Relaxed point defects in TlSnS3 (P-1)

Each is one defect in a periodic cell, named by the atoms that it adds and removes. Nearby atoms may have rearranged, and its site needn't be the most stable one. Unless it was free, the lattice is the bulk crystal's, which may come from another functional.

Hg in place of one Tl atom (HgS30Sn10Tl9, charge -1), relaxed in r2SCAN+rVV10:
50
Lattice="7.5908 3.6952 -6.8437 -5.9674 7.7938 6.202 9.7332 2.1417 7.0084" pbc="T T T"
Hg 7.892 3.539 -3.939
S 7.464 7.052 -2.909
Tl 4.239 6.083 -2.681
Tl 10.76 6.152 -2.48
S 3.331 9.326 -1.963
S 5.745 3.591 -1.489
Sn 7.798 8.378 -0.816
Sn 3.664 2.516 -0.565
S 2.381 4.58 -0.483
S 8.985 4.61 -0.31
S 5.83 6.934 0.006
Sn 4.538 8.993 0.142
S 1.721 1.141 0.291
S 12.4 6.997 0.26
Sn 0.409 3.185 0.396
Sn 6.98 3.272 0.589
S 2.45 7.88 1.051
S 9.001 8 1.281
S 4.874 2.218 1.565
Tl 3.993 5.414 2.228
S 5.108 10.058 2.318
Tl 10.607 5.429 2.426
S 0.769 4.53 2.481
S 7.345 4.592 2.696
S 14 4.615 2.861
S -2.678 9.088 3.455
Tl 0.819 8.505 3.663
S 4.173 8.879 3.732
S 10.686 9.038 3.894
S 6.453 3.377 4.12
Tl 7.41 8.227 4.143
S 6.403 11.441 4.862
S 2.336 5.724 5.092
S 8.963 5.68 5.285
Sn 4.297 10.339 5.793
S 9.599 12.414 5.942
Sn 10.939 10.413 6.002
S -1.086 6.724 6.138
Sn 6.829 4.659 6.244
S 5.549 6.715 6.334
S 2.293 9.009 6.675
S 8.94 9.067 6.915
Sn 7.639 11.117 6.951
Sn 3.534 5.361 7.182
S 5.502 10.049 7.902
S 8.023 4.285 8.323
Tl 0.579 7.535 8.916
Tl 7.142 7.519 9.055
S 3.881 6.638 9.324
Tl 3.895 10.279 10.799

Hg in place of one Tl atom (HgS30Sn10Tl9, charge +1), relaxed in r2SCAN+rVV10:
50
Lattice="7.5908 3.6952 -6.8437 -5.9674 7.7938 6.202 9.7332 2.1417 7.0084" pbc="T T T"
S 7.385 7.072 -2.862
Tl 4.322 6.072 -2.654
S 3.334 9.267 -2.004
S 5.92 3.671 -1.494
Sn 7.735 8.354 -0.732
Sn 3.806 2.499 -0.597
S 2.435 4.493 -0.533
S 9.067 4.729 -0.265
Sn 4.412 9.062 0.15
S 1.811 1.081 0.192
S 5.765 7.028 0.206
S 12.429 6.944 0.324
Sn 0.482 3.104 0.438
Sn 7.062 3.377 0.634
S 2.381 7.775 1.046
S 9.01 7.977 1.317
S 4.965 2.233 1.53
Hg 1.076 10.641 1.646
Tl 3.96 5.381 2.239
S 3.654 10.722 2.181
S 0.728 4.503 2.509
Tl 10.506 5.513 2.476
S 7.282 4.676 2.776
S 14.172 4.646 2.873
S -2.082 8.89 3.44
S 3.959 9.203 3.557
S 10.743 8.929 3.829
S 6.615 3.257 4.136
Tl 7.453 8.121 4.139
Tl 1.041 8.267 4.107
Tl 3.258 2.497 4.354
S 6.453 11.402 4.74
S 2.277 5.7 5.142
S 8.966 5.671 5.392
Sn 4.342 10.461 5.788
Sn 10.976 10.241 5.927
S 9.752 12.374 5.969
Sn 6.872 4.547 6.297
S 5.55 6.606 6.269
S -1.142 6.733 6.424
S 8.926 9.038 6.845
S 2.431 9.128 6.832
Sn 7.695 11.122 6.842
Sn 3.546 5.311 7.192
S 5.621 10.175 7.877
S 8.124 4.084 8.373
Tl 0.696 7.59 8.935
Tl 7.131 7.486 8.981
S 3.878 6.618 9.31
Tl 3.977 10.27 10.733

Hg in place of one Tl atom (HgS30Sn10Tl9, charge +3), loosely relaxed in r2SCAN+rVV10:
50
Lattice="7.5908 3.6952 -6.8437 -5.9674 7.7938 6.202 9.7332 2.1417 7.0084" pbc="T T T"
Hg 6.613 3.045 -4.723
S 8.649 3.681 -3.485
S 7.384 7.074 -2.835
Tl 4.234 6.143 -2.593
Tl 10.691 6.156 -2.491
S 3.301 9.334 -2.064
S 6.017 3.813 -1.538
Sn 7.88 8.342 -0.764
Sn 3.997 2.636 -0.685
S 2.353 4.387 -0.587
Sn 4.568 9.104 -0.025
S 9.179 4.808 0.056
S 5.853 7.059 0.138
S 1.858 0.858 0.217
S 12.432 6.785 0.325
Sn 0.49 2.98 0.549
Sn 7.112 3.396 0.594
S 2.569 8.09 1.135
S 4.168 11.472 1.343
S 5.023 2.222 1.446
S 9.042 8.044 1.356
Tl 8.308 11.113 2.058
Tl 4.064 5.415 2.216
S 0.914 4.332 2.557
S 7.331 4.534 2.821
Tl 10.816 5.693 2.809
S 13.931 4.581 2.876
S -2.126 8.869 3.576
Tl 0.977 8.142 3.864
S 10.574 9.107 3.902
S 6.311 3.295 4.129
Tl 7.599 7.739 4.238
S 6.31 10.772 4.766
S 2.444 5.594 5.111
S 9.106 5.1 5.397
Sn 11.052 10.321 6.028
S 9.553 12.318 6.017
S -0.965 6.731 6.209
Sn 4.362 10.508 6.189
Sn 6.864 4.374 6.353
S 5.671 6.498 6.375
S 2.442 9.067 6.514
Sn 7.684 10.831 6.902
S 9.148 8.916 7.022
Sn 3.623 5.211 7.212
S 5.656 10.094 8.171
S 8.07 4.148 8.515
Tl 7.18 7.377 9.109
S 3.956 6.55 9.321
Tl 3.306 9.884 10.255

Hg in place of one Tl atom (HgS30Sn10Tl9, atomic moments summing to 0.7 μB), loosely relaxed in r2SCAN+rVV10:
50
Lattice="7.5908 3.6952 -6.8437 -5.9674 7.7938 6.202 9.7332 2.1417 7.0084" pbc="T T T"
Hg 7.23 3.208 -4.537
S 7.331 7.165 -2.882
Tl 4.262 6.064 -2.611
Tl 10.871 6.161 -2.467
S 3.344 9.318 -1.951
S 5.853 3.566 -1.524
Sn 7.79 8.394 -0.752
Sn 3.761 2.437 -0.577
S 2.455 4.48 -0.508
S 9.041 4.621 -0.338
S 5.82 7.039 0.172
Sn 4.476 9.078 0.188
S 1.779 1.097 0.345
S 12.447 6.965 0.281
Sn 0.478 3.153 0.446
Sn 7.044 3.312 0.59
S 2.436 7.75 1.019
S 9.045 7.967 1.305
S 4.945 2.233 1.562
Tl 4.003 5.381 2.249
S 4.074 10.548 2.286
Tl 10.559 5.435 2.419
S 0.733 4.562 2.507
S 7.324 4.653 2.713
S 13.946 4.631 2.872
S -2.392 8.891 3.449
S 4.043 8.994 3.64
Tl 0.889 8.298 3.817
S 10.781 8.954 3.878
S 6.592 3.308 4.109
Tl 7.48 8.162 4.146
S 6.415 11.388 4.796
S 2.323 5.709 5.122
S 9.005 5.676 5.354
Sn 4.323 10.335 5.798
S 9.635 12.373 5.89
Sn 10.947 10.328 5.979
Sn 6.869 4.612 6.246
S 5.556 6.665 6.259
S -1.077 6.755 6.371
S 2.344 9.032 6.757
S 8.921 9.052 6.882
Sn 7.647 11.114 6.904
Sn 3.563 5.326 7.186
S 5.553 10.055 7.891
S 8.071 4.225 8.351
Tl 0.679 7.608 8.97
Tl 7.16 7.478 9.053
S 3.921 6.608 9.326
Tl 4.023 10.275 10.8

Hg in place of one Tl atom (HgS30Sn10Tl9, charge +2, atomic moments summing to 0.7 μB), loosely relaxed in r2SCAN+rVV10:
50
Lattice="7.5908 3.6952 -6.8437 -5.9674 7.7938 6.202 9.7332 2.1417 7.0084" pbc="T T T"
Hg 7.53 3.225 -4.073
S 7.612 6.792 -3.003
Tl 4.499 6.14 -2.84
S 3.209 9.498 -1.931
S 5.952 3.711 -1.615
Sn 7.753 8.211 -0.841
S 2.651 4.693 -0.689
Sn 3.878 2.556 -0.639
S 9.155 4.655 -0.329
S 5.691 6.956 -0.022
Sn 4.477 9.076 0.122
Sn 0.817 3.521 0.356
S 12.385 6.923 0.391
S 1.886 1.385 0.516
Sn 7.113 3.459 0.548
S 15.883 6.408 0.676
S 2.396 7.916 1.048
S 8.935 7.923 1.291
S 5.026 2.364 1.482
Tl 4.057 5.485 2.307
S 4.405 10.459 2.316
S 0.309 4.647 2.478
Tl 10.49 5.552 2.543
S 7.31 4.793 2.718
S 13.919 4.693 2.924
S -2.385 8.94 3.517
S 4.188 8.888 3.638
Tl 0.927 8.189 3.94
S 10.494 9.2 3.889
S 6.684 3.288 4.006
Tl 7.417 8.21 4.192
Tl 3.325 2.382 4.292
Tl 10.074 2.772 4.731
S 6.437 11.297 4.887
S 2.282 5.588 5.085
S 8.875 5.761 5.655
Sn 4.307 10.281 5.792
S 9.305 12.533 5.835
Sn 10.919 10.459 6.005
S -1.082 6.629 6.114
Sn 6.764 4.416 6.204
S 5.515 6.531 6.26
S 2.283 9.088 6.674
S 8.942 9.179 7.005
Sn 7.468 11.092 7.102
Sn 3.475 5.277 7.203
S 5.408 10.034 7.995
Tl 0.449 7.517 8.781
Tl 6.828 7.552 8.953
S 3.736 6.703 9.266
